Lu2SbPO8 (P-42m)

Lu2SbPO8 was built from LuBiO4 (P2/c; itself a constructed crystal) by replacing Bi by P, then replacing 50% of the P by Sb in an ordered pattern.

r2SCAN: meta-GGA DFT (VASP), gave the structure
HSE06: hybrid DFT (VASP), at the r2SCAN geometry
PBEsol: plane-wave DFT (VASP), relaxed for itself
MACE-MPA-0: machine-learned potential, relaxed for itself

Computing times, on virtual CPUs of a shared Intel Xeon server
Method | k-points | One run
r2SCAN (VASP) | 6×5×5 | not given
PBEsol (VASP) | 6×5×5 | not given
r2SCAN+rVV10 (VASP) | 6×5×5 | not given
TASK (GPAW) | 6×5×5 | 7.4 min on 4 CPUs
DD-PBE0 (VASP) | 4×3×3 | not given
HSE06 (VASP) | 4×3×3 | not given
HSE06+BSE (VASP) | 5×4×4 | not given
MACE-MPA-0 | n/a | under 1 s on 1 CPU
One run is the wall time to compute the 12-atom cell from scratch, at fixed geometry with those k-points, plus any analysis of its bands, orbitals and charges, which differs between methods. One run of DD-PBE0 (VASP) leaves out the run for its permittivity. The time of a method with +BSE in its name includes its semilocal bands and screening, but not the run whose gap it borrows.

Spin-orbit coupling is left out of the properties listed below, though the crystal holds Sb. The formation energy's elemental references include orthorhombic P.

{"space_group": "P-42m (No. 111)", "abc_angstrom": [5.33, 5.33, 4.788], "angles": [90, 90, 90], "sites": [["O", "4n", 0.3362, 0.6638, 0.2979], ["O", "4n", 0.1799, 0.1799, 0.2247], ["Lu", "2e", 0, 0.5, 0], ["Sb", "1c", 0, 0, 0.5], ["P", "1b", 0.5, 0.5, 0.5]]}

Lu has 8 O at 2.23 to 2.45 Å; Sb has 4 O at 1.89 Å; P has 4 O at 1.57 Å.

At 0 K, r2SCAN finds it unstable against strain.

Band gap (eV): r2SCAN gives 3.46, HSE06 gives 4.71, PBEsol gives 2.64
Formation energy (eV/atom): r2SCAN gives −2.836, PBEsol gives −2.652, MACE-MPA-0 gives −2.750
Volume per atom (Å³): r2SCAN gives 11.34, PBEsol gives 11.24, MACE-MPA-0 gives 11.59
Harmonic-mean electron mass (m_e): r2SCAN gives 0.655, PBEsol gives 0.599
Mean electronic permittivity: PBEsol gives 4.26

In r2SCAN the gap is nearly direct; the valence edge is mainly O p; the conduction edge is mainly O p and Sb s.